Relaxed structures: P-43m Cu3TaSe4(110) on I4/m CsAgO(110)

3 cells of Cu3TaSe4(110) on 3 of CsAgO(110), with [1-10] along [1-1-1]; the film is strained by +1.2% and −2.7% in the plane and +1.0% along its normal. The learned potential PET-MAD placed the film on the substrate, for up to three pairs of terminations. DFT then relaxed up to 6 Å on each side of the interface, with the rest of the substrate held and the rest of the film rigid, and the same atoms of each slab alone.

The interface (36 Ag, 36 Cs, 45 Cu, 36 O, 60 Se and 15 Ta atoms), relaxed in r2SCAN+rVV10:
228
Lattice="-3.0746 7.156 0 -15.3729 -7.156 0 0 0 56" pbc="T T F"
Cs -15.369 -4.863 7.414
Cs -12.292 -2.274 7.423
Cs -6.142 -2.274 7.423
Cs -12.295 2.293 7.414
Cs -6.146 2.293 7.414
Cs -3.068 4.882 7.423
O -12.301 -5.094 7.79
O -15.366 -2.047 7.798
O -9.217 -2.047 7.798
Ag -15.369 0.006 7.771
Ag -9.22 0.006 7.771
Ag -3.071 0.006 7.771
O -9.227 2.062 7.79
O -3.077 2.062 7.79
O -6.143 5.109 7.798
Ag -12.296 -5.084 9.832
Ag -15.373 -2.052 9.842
Ag -9.224 -2.052 9.842
Ag -9.222 2.072 9.832
Ag -3.073 2.072 9.832
Ag -6.15 5.104 9.842
O -12.298 -5.102 11.877
O -15.373 -2.039 11.892
O -9.224 -2.039 11.892
Ag -15.373 0.007 11.888
Ag -9.224 0.007 11.888
Ag -3.075 0.007 11.888
O -9.224 2.054 11.877
O -3.075 2.054 11.877
O -6.149 5.117 11.892
Cs -15.373 -4.988 11.997
Cs -12.298 -2.159 12.006
Cs -6.149 -2.159 12.006
Cs -12.298 2.168 11.997
Cs -6.149 2.168 11.997
Cs -3.075 4.997 12.006
Cs -12.298 -4.997 14.826
Cs -15.373 -2.168 14.835
Cs -9.224 -2.168 14.835
Cs -9.224 2.159 14.826
Cs -3.075 2.159 14.826
Cs -6.149 4.988 14.835
O -15.373 -5.117 14.94
Ag -12.298 -0.007 14.944
Ag -6.149 -0.007 14.944
O -12.298 2.039 14.94
O -6.149 2.039 14.94
Ag -3.075 7.149 14.944
O -12.298 -2.054 14.955
O -6.149 -2.054 14.955
O -3.075 5.102 14.955
Ag -15.373 -5.106 16.987
Ag -12.298 -2.05 17.001
Ag -6.149 -2.05 17.001
Ag -12.298 2.05 16.987
Ag -6.149 2.05 16.987
Ag -3.075 5.106 17.001
Ag -15.373 -7.149 19.044
O -15.373 -5.102 19.033
O -12.298 -2.039 19.048
O -6.149 -2.039 19.048
Ag -12.298 0.007 19.044
Ag -6.149 0.007 19.044
O -12.298 2.054 19.033
O -6.149 2.054 19.033
O -3.075 5.117 19.048
Cs -12.298 -4.988 19.153
Cs -15.373 -2.159 19.162
Cs -9.224 -2.159 19.162
Cs -9.224 2.168 19.153
Cs -3.075 2.168 19.153
Cs -6.149 4.997 19.162
O -3.034 1.993 21.945
Cs -15.373 -4.997 21.982
Cs -12.298 -2.168 21.991
Cs -6.149 -2.168 21.991
O -15.367 -1.987 22.014
O -9.235 1.958 22.048
Cs -12.298 2.159 21.982
Cs -6.149 2.159 21.982
Cs -3.075 4.988 21.991
Ag -9.213 -0.087 22.136
Ag -15.362 0.053 22.117
O -9.186 -2.131 22.231
Ag -3.044 -0.039 22.2
O -12.287 -5.064 22.29
O -6.119 5.084 22.448
Ag -3.207 2.247 23.971
Ag -15.489 -2.009 24.061
Ag -9.317 1.924 24.103
Ag -12.246 -5.261 24.335
Ag -9.133 -2.192 24.28
Ag -6.018 5.319 24.498
Cs -12.343 -2.108 25.657
Cs -15.425 -4.932 25.977
O -3.386 2.473 25.951
O -15.459 -2.151 26.088
Ag -3.301 0.422 26.142
O -9.39 1.918 26.121
Ag -9.295 -0.124 26.242
Cs -6.017 -2.423 26.289
Ag -15.421 -0.146 26.34
O -12.28 -5.242 26.441
O -9.303 -2.27 26.357
O -6.147 5.511 26.623
Cs -6.106 2.57 26.922
Cs -12.256 1.896 27.101
Cs -2.759 4.767 27.587
Cu -8.792 -2.126 28.167
Cu -12.737 -4.993 28.27
Cu -3.011 -0.91 28.383
Se -1.784 1.269 28.649
Se -7.293 -0.223 28.66
Se -12.241 -2.685 28.77
Se -13.724 -6.071 30.224
Se -8.832 -3.49 30.304
Se -3.875 -1.434 30.517
Ta -3.203 0.945 30.542
Se -5.196 2.328 30.521
Cu -15.947 -5.073 30.608
Ta -13.506 -3.643 30.558
Se -15.692 -2.635 30.642
Ta -8.442 -1.09 30.586
Cu -5.849 0.002 30.629
Se -10.573 0.027 30.73
Cu -10.95 -2.356 30.773
Cu -12.772 -5.537 32.488
Cu -7.67 -3.05 32.519
Cu -2.575 -0.828 32.526
Se -12.262 -3.172 32.626
Cu -14.362 -1.961 32.564
Se -7.088 -0.698 32.604
Se -13.771 0.411 32.555
Cu -9.175 0.506 32.627
Se -1.933 1.504 32.566
Cu -3.986 2.79 32.568
Se -8.663 2.876 32.562
Se -3.514 5.175 32.556
Se -14.111 -6.05 34.548
Se -8.986 -3.665 34.548
Se -15.576 -2.529 34.546
Se -3.862 -1.28 34.548
Ta -15.08 -0.133 34.547
Se -10.452 -0.143 34.546
Se -5.328 2.242 34.546
Ta -9.956 2.252 34.547
Ta -4.831 4.637 34.547
Cu -17.661 -1.297 34.55
Cu -12.537 1.089 34.55
Cu -7.412 3.474 34.55
Cu -12.814 -5.494 36.542
Cu -7.689 -3.109 36.542
Cu -2.565 -0.724 36.542
Se -13.796 0.451 36.544
Se -8.672 2.836 36.544
Se -3.547 5.222 36.544
Se -12.26 -3.123 36.562
Cu -14.356 -1.919 36.564
Se -7.136 -0.738 36.562
Cu -9.232 0.466 36.564
Se -2.011 1.647 36.562
Cu -4.108 2.852 36.564
Se -14.039 -6.107 38.558
Cu -16.124 -4.875 38.562
Ta -13.543 -3.711 38.559
Se -8.915 -3.721 38.558
Se -15.648 -2.472 38.56
Cu -10.999 -2.489 38.562
Ta -8.418 -1.326 38.559
Se -3.79 -1.336 38.558
Se -10.524 -0.087 38.56
Cu -5.875 -0.104 38.562
Ta -3.294 1.059 38.559
Se -5.399 2.298 38.56
Cu -12.819 -5.497 40.576
Se -12.259 -3.127 40.556
Cu -7.695 -3.112 40.576
Cu -14.351 -1.916 40.553
Se -7.134 -0.742 40.556
Cu -2.57 -0.726 40.576
Se -13.797 0.455 40.574
Cu -9.227 0.469 40.553
Se -2.01 1.644 40.556
Se -8.673 2.84 40.574
Cu -4.102 2.854 40.553
Se -3.549 5.225 40.574
Se -14.111 -6.05 42.572
Se -8.986 -3.665 42.572
Se -15.576 -2.529 42.57
Cu -17.661 -1.297 42.574
Se -3.862 -1.28 42.572
Ta -15.08 -0.133 42.571
Se -10.452 -0.143 42.57
Cu -12.537 1.089 42.574
Se -5.328 2.242 42.57
Ta -9.956 2.252 42.571
Cu -7.412 3.474 42.574
Ta -4.831 4.637 42.571
Cu -12.779 -5.454 44.53
Cu -7.655 -3.069 44.53
Cu -2.531 -0.683 44.53
Se -12.279 -3.098 44.622
Cu -14.408 -1.929 44.606
Se -7.155 -0.713 44.622
Se -13.787 0.445 44.561
Cu -9.284 0.457 44.606
Se -2.03 1.673 44.622
Se -8.663 2.83 44.561
Cu -4.159 2.842 44.606
Se -3.538 5.215 44.561
Se -13.993 -6.159 46.5
Se -8.868 -3.774 46.5
Se -3.744 -1.388 46.5
Cu -16.096 -4.916 46.596
Ta -13.549 -3.696 46.628
Se -15.649 -2.523 46.608
Cu -10.972 -2.53 46.596
Ta -8.425 -1.31 46.628
Se -10.525 -0.138 46.608
Cu -5.848 -0.145 46.596
Ta -3.301 1.075 46.628
Se -5.401 2.248 46.608
Cu -12.461 -5.506 48.123
Cu -7.337 -3.121 48.123
Cu -2.213 -0.735 48.123
Se -12.128 -3.272 48.601
Se -7.004 -0.887 48.601
Se -1.88 1.499 48.601

The strained slab of P-43m Cu3TaSe4(110) alone (45 Cu, 60 Se and 15 Ta atoms), relaxed in r2SCAN+rVV10:
120
Lattice="-3.0746 7.156 0 -15.3729 -7.156 0 0 0 33.6" pbc="T T F"
Se -12.158 -3.267 6.77
Se -7.033 -0.886 6.771
Se -1.913 1.508 6.769
Cu -12.52 -5.511 7.198
Cu -7.397 -3.129 7.199
Cu -2.276 -0.736 7.192
Se -15.631 -2.54 8.748
Se -10.506 -0.156 8.748
Cu -16.091 -4.935 8.77
Ta -13.535 -3.723 8.763
Cu -10.966 -2.551 8.772
Ta -8.41 -1.339 8.764
Cu -5.84 -0.168 8.771
Ta -3.287 1.048 8.763
Se -5.384 2.228 8.75
Se -13.994 -6.186 8.861
Se -8.87 -3.802 8.863
Se -3.743 -1.416 8.859
Cu -14.379 -1.953 10.746
Cu -9.253 0.432 10.747
Cu -4.13 2.817 10.747
Cu -12.772 -5.471 10.825
Se -12.251 -3.117 10.765
Cu -7.647 -3.086 10.825
Se -7.126 -0.732 10.765
Cu -2.522 -0.7 10.824
Se -13.776 0.426 10.8
Se -2.002 1.654 10.764
Se -8.651 2.811 10.8
Se -3.527 5.196 10.8
Se -14.099 -6.072 12.791
Se -8.975 -3.687 12.791
Se -15.565 -2.551 12.789
Cu -17.649 -1.319 12.793
Se -3.85 -1.302 12.791
Ta -15.068 -0.155 12.79
Se -10.44 -0.165 12.789
Cu -12.525 1.067 12.793
Ta -9.944 2.23 12.79
Se -5.316 2.22 12.789
Cu -7.401 3.452 12.793
Ta -4.82 4.616 12.79
Cu -12.802 -5.516 14.784
Se -12.248 -3.145 14.805
Cu -7.678 -3.131 14.784
Cu -14.345 -1.941 14.806
Se -7.124 -0.76 14.805
Cu -2.554 -0.746 14.784
Se -13.784 0.429 14.787
Cu -9.22 0.444 14.806
Se -2 1.625 14.805
Se -8.66 2.815 14.787
Cu -4.096 2.83 14.806
Se -3.536 5.2 14.787
Se -14.027 -6.129 16.8
Cu -16.112 -4.897 16.805
Ta -13.531 -3.733 16.801
Se -8.903 -3.743 16.8
Se -15.636 -2.494 16.803
Cu -10.988 -2.511 16.805
Se -3.779 -1.358 16.8
Ta -8.407 -1.348 16.801
Se -10.512 -0.109 16.803
Cu -5.864 -0.126 16.805
Ta -3.283 1.038 16.801
Se -5.388 2.276 16.803
Cu -12.807 -5.519 18.818
Se -12.247 -3.149 18.799
Cu -7.683 -3.134 18.818
Cu -14.339 -1.938 18.796
Se -7.123 -0.763 18.799
Cu -2.559 -0.748 18.818
Se -13.786 0.433 18.817
Cu -9.215 0.447 18.796
Se -1.999 1.622 18.799
Se -8.661 2.818 18.817
Cu -4.091 2.832 18.796
Se -3.537 5.203 18.817
Se -14.099 -6.072 20.815
Se -8.975 -3.687 20.815
Se -15.565 -2.551 20.812
Cu -17.649 -1.319 20.817
Se -3.85 -1.302 20.815
Ta -15.068 -0.155 20.813
Se -10.44 -0.165 20.812
Cu -12.525 1.067 20.817
Ta -9.944 2.23 20.813
Se -5.316 2.22 20.812
Cu -7.401 3.452 20.817
Ta -4.82 4.616 20.813
Cu -12.768 -5.476 22.773
Cu -7.643 -3.09 22.773
Cu -14.396 -1.95 22.849
Cu -2.519 -0.705 22.773
Se -13.775 0.423 22.804
Cu -9.272 0.435 22.849
Se -8.651 2.808 22.804
Cu -4.148 2.82 22.849
Se -3.527 5.193 22.804
Se -12.268 -3.12 22.865
Se -7.143 -0.735 22.865
Se -2.019 1.651 22.865
Se -13.981 -6.181 24.743
Se -8.857 -3.796 24.743
Se -3.733 -1.41 24.743
Cu -16.085 -4.937 24.839
Cu -10.96 -2.552 24.839
Cu -5.836 -0.167 24.839
Ta -13.538 -3.717 24.871
Se -15.638 -2.545 24.85
Ta -8.414 -1.332 24.871
Se -10.514 -0.16 24.85
Ta -3.289 1.053 24.871
Se -5.389 2.226 24.85
Cu -12.45 -5.528 26.366
Cu -7.325 -3.143 26.366
Cu -2.201 -0.757 26.366
Se -12.117 -3.294 26.843
Se -6.993 -0.909 26.843
Se -1.868 1.477 26.843
